Relaxed structures: In0.8125Ga0.1875As0.6875P0.3125/In0.625Al0.375P on InP(001)

Each layer is strained to the substrate's lattice, and an alloy is one quasirandom cell.

A superlattice of the two layers (Al7As18Ga5In36P30), relaxed in r2SCAN:
96
Lattice="8.3226 0 0 0 8.3226 0 0 0 34.6146" pbc="T T T"
In 8.312 8.306 0.718
In 0.032 4.173 0.823
Ga 4.126 4.184 0.83
In 4.163 8.312 0.775
P 2.181 4.154 2.204
As 2.061 0.021 2.273
As 6.147 4.25 2.275
As 6.253 8.229 2.321
In 2.101 6.191 3.716
Ga 6.225 6.235 3.743
In 2.102 2.146 3.77
In 6.231 2.084 3.768
As 8.235 6.236 5.157
As 4.251 6.253 5.2
As 4.173 2.069 5.345
As 8.319 2.078 5.317
In 4.206 4.207 6.811
In 8.278 4.213 6.789
In 0.002 8.262 6.832
In 4.151 8.274 6.857
As 2.071 4.179 8.289
P 2.077 8.297 8.317
As 6.253 4.272 8.414
As 6.237 8.205 8.437
In 2.06 2.05 9.8
In 6.27 2.095 9.844
In 2.09 6.264 9.833
Ga 6.233 6.218 9.892
P 4.247 6.152 11.246
P 8.232 6.25 11.187
P 0.007 2.069 11.301
As 4.162 2.18 11.366
In 0.015 4.199 12.691
Ga 4.155 4.255 12.705
In 4.204 8.246 12.707
In 8.272 8.282 12.715
P 2.187 4.212 14.045
As 6.151 4.265 14.171
As 2.088 8.303 14.191
As 6.225 8.219 14.337
In 2.14 2.179 15.588
In 6.2 2.13 15.698
In 2.116 6.168 15.663
Ga 6.206 6.19 15.707
As 0.04 2.107 17.133
As 8.239 6.207 17.081
As 4.244 6.131 17.196
As 4.134 2.19 17.272
In 0.006 8.306 18.642
Al 4.168 4.178 18.684
In 8.32 4.172 18.697
In 4.158 8.303 18.672
P 2.2 4.186 20.032
P 6.127 4.161 20.024
P 6.251 0.003 20.111
P 2.075 8.306 20.135
In 2.123 2.116 21.541
In 6.206 2.111 21.525
In 6.207 6.214 21.525
In 2.122 6.212 21.581
P 8.31 2.194 22.947
P 8.301 6.131 22.961
P 4.181 2.079 23.069
P 4.191 6.245 23.08
Al 4.197 0.002 24.303
In 8.275 0.005 24.289
Al 4.196 4.16 24.291
Al 8.285 4.16 24.277
P 2.077 4.162 25.426
P 2.186 0 25.54
P 6.242 4.16 25.607
P 6.124 0.002 25.72
In 2.115 2.115 26.928
Al 6.21 2.112 26.928
In 2.114 6.208 26.929
Al 6.211 6.211 26.93
P 8.218 2.066 28.209
P 8.218 6.256 28.215
P 4.271 2.195 28.318
P 4.269 6.129 28.322
In 8.283 4.158 29.649
In 4.204 0.003 29.666
In 8.275 0.004 29.708
Al 4.2 4.159 29.67
P 2.181 4.151 30.955
P 6.139 4.16 31.04
P 2.1 0.011 31.096
P 6.216 0.003 31.201
In 2.128 2.13 32.528
In 2.123 6.195 32.485
In 6.198 2.141 32.572
In 6.199 6.184 32.567
P 0.006 2.117 33.947
P 0.023 6.203 33.915
P 4.158 2.204 34.089
P 4.134 6.125 34.054
